Relaxed structures from a DFT study of interstitial H in SiO2 (P3221)

They can include metastable forms, forms that only their symmetry keeps from distorting, and reference structures, such as a clean host or a free molecule. Many lattices were held, and may come from another functional. Learned potentials proposed many of the starting structures, and made any amorphous part.

A supercell with the defect (1 H, 96 O and 48 Si atoms, net moment 1 μB), relaxed in HSE06:
145
Lattice="-12.2981 4.2602 0 -2.4596 -12.7805 0 7.3788 4.2602 10.8321" pbc="T T T"
Si -6.097 -10.526 0.003
Si -13.49 -6.299 0.008
Si -3.645 -6.265 0.002
Si -6.094 -2.004 0.007
Si -1.163 -2.001 0.013
O -7.093 -6.02 0.636
O -4.634 -1.765 0.642
O -7.101 2.487 0.644
O -4.649 -10.273 0.656
O -12.051 -6.086 0.686
O -2.204 -5.99 0.658
O -9.551 -1.781 0.68
O -12.014 2.51 0.67
H -10.629 -4.266 0.897
O -2.209 -11.065 1.149
O -9.555 -6.733 1.135
O -12.044 -2.454 1.12
O -4.647 -6.775 1.158
O -7.087 -2.494 1.179
O -2.177 -2.497 1.166
O -9.557 1.742 1.155
O -4.643 1.763 1.163
Si -3.647 -10.787 1.809
Si -10.995 -6.527 1.821
Si -6.098 -6.521 1.802
Si -1.186 -6.497 1.798
Si -8.536 -2.26 1.838
Si -3.634 -2.261 1.806
Si -11.001 2.001 1.816
Si -6.097 2.002 1.808
O -1.685 -7.891 2.43
O -4.151 -3.643 2.447
O -11.465 -7.92 2.479
O -6.626 -7.895 2.45
O -9.016 -3.638 2.52
O 0.771 -3.634 2.465
O -6.604 0.624 2.464
O -1.718 0.623 2.459
O -3.54 -9.666 2.962
O -10.914 -5.421 2.997
O -6.021 -5.401 2.96
O -1.099 -5.398 2.973
O -8.475 -1.127 2.982
O -3.573 -1.147 2.971
O 1.396 -1.142 2.973
O -6.033 3.127 2.962
Si -7.556 -8.519 3.61
Si -2.605 -8.521 3.596
Si -9.989 -4.269 3.643
Si -5.082 -4.266 3.608
Si -0.162 -4.261 3.62
Si -7.532 0.004 3.627
Si -2.64 -0.007 3.62
Si -9.966 4.254 3.624
O -3.545 -7.389 4.247
O 1.393 1.144 4.246
O -8.489 -7.381 4.262
O -10.938 -3.126 4.26
O -6.014 -3.128 4.26
O -1.103 -3.128 4.265
O -8.46 1.143 4.28
O -3.574 1.128 4.274
O -1.656 -9.135 4.746
O -9.08 -4.888 4.82
O -4.146 -4.893 4.762
O 0.771 -4.887 4.776
O -6.597 -0.626 4.779
O -1.695 -0.628 4.769
O -9.057 3.637 4.803
O -4.161 3.634 4.764
Si -8.552 -6.276 5.435
Si -3.624 -6.272 5.407
Si 1.29 -6.267 5.421
Si -6.086 -2.011 5.42
Si -1.171 -2.004 5.42
Si -8.54 2.256 5.445
Si -3.634 2.263 5.419
Si 1.311 2.266 5.402
O -2.173 2.521 6.042
O -7.091 -6.032 6.06
O -2.173 -6.03 6.058
O -9.555 -1.767 6.068
O -4.632 -1.773 6.066
O 0.287 -1.764 6.055
O -7.091 2.496 6.101
O 2.758 2.502 6.066
O 0.29 1.776 6.549
O -4.631 -6.773 6.563
O 0.285 -6.766 6.579
O -7.095 -2.507 6.576
O -2.17 -2.496 6.586
O 2.744 -2.506 6.593
O -4.624 1.773 6.593
O -7.089 5.996 6.598
Si -6.081 -6.528 7.214
Si -1.171 -6.527 7.219
Si -8.546 -2.261 7.225
Si -3.626 -2.257 7.229
Si 1.283 -2.261 7.222
Si -1.164 2.012 7.194
Si 3.751 1.996 7.231
Si -6.075 2.001 7.251
O -1.686 0.622 7.814
O -1.686 -7.907 7.866
O 3.233 -7.897 7.879
O -4.136 -3.636 7.881
O 0.764 -3.642 7.863
O -6.581 0.616 7.895
O 3.214 0.623 7.876
O -4.147 4.877 7.858
O -6.003 -5.408 8.371
O -1.103 -5.408 8.377
O 3.831 -5.397 8.379
O -3.559 -1.126 8.378
O 1.342 -1.138 8.377
O -5.999 3.114 8.415
O -1.092 3.112 8.372
O 3.828 3.116 8.388
Si 2.302 -8.524 9.035
Si -5.077 -4.269 9.027
Si -0.167 -4.27 9.021
Si -7.529 -0.009 9.041
Si -2.601 0.013 8.992
Si 2.276 -0.002 9.029
Si -5.058 4.263 9.037
Si -0.162 4.253 9.023
O -3.519 1.172 9.636
O 1.362 -7.392 9.684
O -6.027 -3.138 9.665
O -1.103 -3.137 9.67
O 3.834 -3.129 9.683
O 1.344 1.135 9.681
O -5.994 5.397 9.691
O -1.101 5.391 9.665
O -1.634 -0.621 10.118
O -4.153 -4.893 10.191
O 0.768 -4.891 10.178
O -6.61 -0.646 10.204
O 3.205 -0.633 10.185
O 0.765 3.633 10.189
O 5.697 3.634 10.192
O -4.094 3.66 10.179
Si -1.162 -1.997 10.808
Si -3.61 2.266 10.824
Si -1.175 6.505 10.829
